Relaxed surfaces of Be4Se3Te (P3m1)

Miller indices refer to the conventional cell with roughly a = 3.7 Å, c = 36.8 Å. A slab's termination, or an adsorbate's site, needn't be the most stable one. Unless it was free, the lattice is the bulk crystal's, which may come from another functional.

A (10-10) slab (48 Be, 36 Se and 12 Te atoms), relaxed in r2SCAN+rVV10 with the first 48 atoms held:
96
Lattice="3.7224 0 0 0 36.789 0 0 0 25.0055" pbc="T T F"
Be 0 0 10.354
Se 0 2.223 10.354
Be 0 5.921 10.354
Se 0 8.163 10.354
Be 0 11.863 10.354
Se 0 14.104 10.354
Be 0 17.804 10.354
Se 0 20.046 10.354
Be 0 23.746 10.354
Se 0 25.989 10.354
Be 0 30.079 10.354
Te 0 32.498 10.354
Be 1.861 2.951 11.428
Se 1.861 5.192 11.428
Be 1.861 8.892 11.428
Se 1.861 11.133 11.428
Be 1.861 14.834 11.428
Se 1.861 17.075 11.428
Be 1.861 20.775 11.428
Se 1.861 23.016 11.428
Be 1.861 26.703 11.428
Te 1.861 29.149 11.428
Be 1.861 33.426 11.428
Te 1.861 35.844 11.428
Be 1.861 0 13.577
Se 1.861 2.223 13.577
Be 1.861 5.921 13.577
Se 1.861 8.163 13.577
Be 1.861 11.863 13.577
Se 1.861 14.104 13.577
Be 1.861 17.804 13.577
Se 1.861 20.046 13.577
Be 1.861 23.746 13.577
Se 1.861 25.989 13.577
Be 1.861 30.079 13.577
Te 1.861 32.498 13.577
Be 0 2.951 14.652
Se 0 5.192 14.652
Be 0 8.892 14.652
Se 0 11.133 14.652
Be 0 14.834 14.652
Se 0 17.075 14.652
Be 0 20.775 14.652
Se 0 23.016 14.652
Be 0 26.703 14.652
Te 0 29.149 14.652
Be 0 33.426 14.652
Te 0 35.844 14.652
Te 1.861 32.595 6.682
Se 1.861 2.32 7.104
Se 1.861 8.215 7.127
Se 1.861 14.153 7.128
Se 1.861 20.091 7.128
Se 1.861 26.019 7.122
Be 1.861 30.397 7.373
Be 1.861 0.271 7.472
Be 1.861 6.215 7.709
Be 1.861 12.152 7.707
Be 1.861 18.091 7.707
Be 1.861 24.023 7.708
Te 0 29.174 8.029
Be 0 33.271 8.002
Te 0 35.796 8.027
Be 0 2.888 8.184
Se 0 5.182 8.228
Be 0 8.826 8.196
Se 0 11.117 8.224
Be 0 14.765 8.196
Se 0 17.057 8.224
Be 0 20.704 8.196
Se 0 22.992 8.228
Be 0 26.651 8.169
Se 0 2.156 16.787
Be 0 5.837 16.813
Se 0 8.135 16.784
Be 0 11.792 16.81
Se 0 14.086 16.783
Be 0 17.74 16.81
Se 0 20.036 16.785
Be 0 23.702 16.808
Se 0 26.011 16.791
Be 0 29.926 16.993
Te 0 32.481 16.997
Be 0 36.634 16.968
Be 1.861 3.201 17.303
Be 1.861 9.172 17.299
Be 1.861 15.123 17.298
Be 1.861 21.078 17.296
Be 1.861 27.035 17.379
Be 1.861 33.73 17.631
Se 1.861 5.21 17.869
Se 1.861 11.175 17.875
Se 1.861 17.125 17.876
Se 1.861 23.082 17.871
Te 1.861 29.169 18.277
Te 1.861 35.949 18.289

A (11-21) slab (72 Be, 54 Se and 18 Te atoms), relaxed in r2SCAN+rVV10 with the first 55 atoms held:
144
Lattice="6.4473 0 0 3.2237 36.8361 0 0 0 25.2893" pbc="T T F"
Se 7.522 22.705 10.538
Be 5.373 23.434 10.575
Se 5.373 25.674 10.688
Be 7.522 26.387 10.724
Te 7.522 28.829 10.848
Be 5.373 29.758 10.895
Te 5.373 32.175 11.017
Be 7.522 33.101 11.064
Te 7.522 35.516 11.186
Be 5.373 36.46 11.234
Se 2.149 1.844 11.346
Be 4.298 2.571 11.383
Se 4.298 4.809 11.496
Be 2.149 5.538 11.533
Se 2.149 7.776 11.646
Be 4.298 8.505 11.683
Se 4.298 10.743 11.796
Be 2.149 11.472 11.833
Se 2.149 13.71 11.946
Be 4.298 14.438 11.983
Se 4.298 16.677 12.096
Be 2.149 17.405 12.133
Se 2.149 19.644 12.246
Be 4.298 20.372 12.283
Se 4.298 22.611 12.397
Be 2.149 23.339 12.433
Se 8.596 25.58 12.547
Be 4.298 26.293 12.583
Te 4.298 28.735 12.706
Be 8.596 29.664 12.753
Te 8.596 32.081 12.876
Be 4.298 33.007 12.923
Te 4.298 35.422 13.045
Be 8.596 36.366 13.092
Se 5.373 1.75 13.205
Be 1.075 2.477 13.242
Se 1.075 4.715 13.355
Be 5.373 5.444 13.392
Se 5.373 7.682 13.505
Be 1.075 8.411 13.542
Se 1.075 10.649 13.655
Be 5.373 11.377 13.692
Se 5.373 13.616 13.805
Be 7.522 14.344 13.842
Se 7.522 16.583 13.955
Be 5.373 17.311 13.992
Se 5.373 19.55 14.105
Be 7.522 20.278 14.142
Se 7.522 22.517 14.255
Be 5.373 23.245 14.292
Se 5.373 25.486 14.406
Be 7.522 26.199 14.442
Te 7.522 28.641 14.565
Be 5.373 29.57 14.612
Te 5.373 31.987 14.734
Te 7.691 29.064 6.589
Te 5.222 32.442 6.803
Te 7.652 35.803 6.987
Be 5.831 30.168 7.226
Be 7.189 33.508 7.467
Se 2.124 2.082 7.62
Se 4.335 5.015 7.812
Be 5.712 36.816 7.771
Se 2.121 7.967 7.963
Se 4.326 10.937 8.111
Be 3.986 2.944 8.213
Se 2.123 13.906 8.262
Be 2.473 5.898 8.38
Se 4.331 16.871 8.414
Be 3.975 8.87 8.528
Se 2.126 19.833 8.561
Be 2.473 11.84 8.677
Se 4.355 22.794 8.713
Be 8.46 29.792 8.682
Be 3.977 14.808 8.827
Te 4.321 29.028 8.821
Se 8.582 25.784 8.861
Be 2.477 17.776 8.976
Te 8.537 32.307 9.007
Be 4.351 33.101 8.966
Be 3.98 20.747 9.121
Te 4.321 35.583 9.205
Be 8.538 36.463 9.169
Be 2.517 23.748 9.255
Be 4.022 26.714 9.279
Se 5.386 1.884 9.508
Be 1.092 2.625 9.501
Se 1.049 4.882 9.686
Be 5.353 5.619 9.674
Se 5.399 7.863 9.837
Be 1.101 8.586 9.824
Se 1.05 10.83 9.985
Be 5.347 11.553 9.973
Se 5.398 13.795 10.137
Be 7.548 14.523 10.123
Se 7.5 16.762 10.288
Be 5.352 17.496 10.273
Se 5.401 19.73 10.442
Be 7.548 20.476 10.409
Se 2.17 1.588 15.046
Be 7.611 32.808 14.966
Te 7.544 35.275 15.026
Be 4.326 2.329 15.12
Be 5.313 36.149 15.132
Se 4.274 4.594 15.169
Be 2.129 5.33 15.247
Se 2.178 7.581 15.316
Be 4.327 8.299 15.398
Se 4.272 10.55 15.468
Be 2.121 11.267 15.548
Se 2.176 13.521 15.621
Be 4.329 14.235 15.699
Se 4.275 16.496 15.782
Be 2.113 17.189 15.853
Se 2.178 19.456 15.932
Be 4.332 20.146 15.982
Se 4.247 22.371 16.044
Be 2.186 23.197 16.019
Se 2.248 25.413 16.198
Be 8.912 29.637 16.228
Be 4.452 26.261 16.324
Be 0.772 2.516 16.434
Be 4.009 32.97 16.441
Be 5.696 5.478 16.564
Be 8.948 36.338 16.569
Be 0.753 8.451 16.715
Te 4.488 28.615 16.773
Se 5.367 1.576 16.938
Be 5.696 11.421 16.867
Se 1.11 4.536 17.041
Be 7.199 14.387 17.019
Te 8.492 31.828 17.027
Se 5.348 7.494 17.188
Be 5.707 17.366 17.174
Te 4.426 35.19 17.216
Se 1.101 10.467 17.342
Be 7.202 20.341 17.278
Se 5.346 13.437 17.495
Be 5.497 23.217 17.543
Be 7.29 24.758 17.608
Se 7.55 16.405 17.654
Se 5.369 19.404 17.802
Se 7.519 22.452 17.938
Se 5.336 25.225 18.166

A (10-11) slab (48 Be, 36 Se and 12 Te atoms), relaxed in r2SCAN+rVV10 with the first 39 atoms held:
96
Lattice="3.7224 0 0 1.8612 36.93 0 0 0 27.8812" pbc="T T F"
Be 1.861 5.242 11.444
Se 1.861 7.475 11.64
Be 1.861 32.83 11.704
Te 1.861 35.238 11.915
Be 1.861 11.161 11.963
Se 1.861 13.394 12.158
Be 3.722 2.189 12.255
Se 3.722 4.422 12.451
Be 1.861 17.08 12.481
Se 1.861 19.312 12.677
Be 3.722 8.108 12.774
Se 3.722 10.341 12.969
Be 1.861 22.999 13
Se 1.861 25.233 13.196
Be 3.722 14.027 13.292
Se 3.722 16.259 13.488
Be 1.861 29.307 13.553
Be 3.722 19.945 13.811
Te 1.861 31.718 13.764
Se 3.722 22.178 14.007
Be 1.861 35.992 14.138
Se 3.722 1.277 14.333
Be 3.722 25.851 14.328
Te 3.722 28.287 14.542
Be 3.722 4.961 14.655
Se 3.722 7.194 14.851
Be 3.722 32.548 14.915
Te 3.722 34.956 15.126
Be 3.722 10.88 15.174
Se 3.722 13.112 15.37
Be 1.861 1.908 15.466
Se 1.861 4.14 15.662
Be 3.722 16.798 15.693
Se 3.722 19.031 15.888
Be 1.861 7.826 15.985
Se 1.861 10.059 16.181
Be 3.722 22.717 16.211
Se 3.722 24.952 16.407
Be 1.861 13.745 16.504
Te 1.861 32.542 6.75
Be 1.861 30.283 7.32
Te 3.722 28.92 7.734
Se 3.722 2.018 7.905
Be 1.861 36.878 8.043
Be 3.722 33.084 8.15
Se 3.722 7.826 8.426
Te 3.722 35.565 8.458
Be 3.722 5.785 8.842
Se 3.722 13.73 8.949
Be 1.861 2.439 9.05
Se 1.861 4.716 9.273
Be 3.722 11.687 9.352
Be 1.861 8.332 9.548
Se 3.722 19.646 9.47
Se 1.861 10.611 9.778
Be 3.722 17.604 9.868
Se 3.722 25.554 10
Be 1.861 14.247 10.066
Be 3.722 29.623 10.052
Se 1.861 16.526 10.295
Be 3.722 23.524 10.399
Te 3.722 32.084 10.376
Be 1.861 20.173 10.582
Se 1.861 22.441 10.824
Be 3.722 36.259 10.832
Be 1.861 26.179 11.047
Se 1.861 1.543 11.145
Te 1.861 28.653 11.222
Se 1.861 15.985 16.648
Be 1.861 19.696 16.946
Be 3.722 28.902 16.878
Se 1.861 21.929 17.155
Te 3.722 31.395 17.182
Be 1.861 25.673 17.442
Se 1.861 0.927 17.531
Be 3.722 35.544 17.495
Be 1.861 4.597 17.869
Be 1.861 32.588 17.928
Se 1.861 6.89 18.046
Be 3.722 1.927 18.132
Te 1.861 27.981 18.174
Be 1.861 10.534 18.385
Be 3.722 7.882 18.646
Se 1.861 12.831 18.565
Te 1.861 34.739 18.761
Se 3.722 3.879 18.869
Be 1.861 16.486 18.854
Be 3.722 25.699 18.914
Se 1.861 18.785 19.031
Be 3.722 13.83 19.151
Se 3.722 9.829 19.395
Be 1.861 22.434 19.365
Be 3.722 19.775 19.629
Se 1.861 24.736 19.585
Se 3.722 15.788 19.868
Se 3.722 21.73 20.369
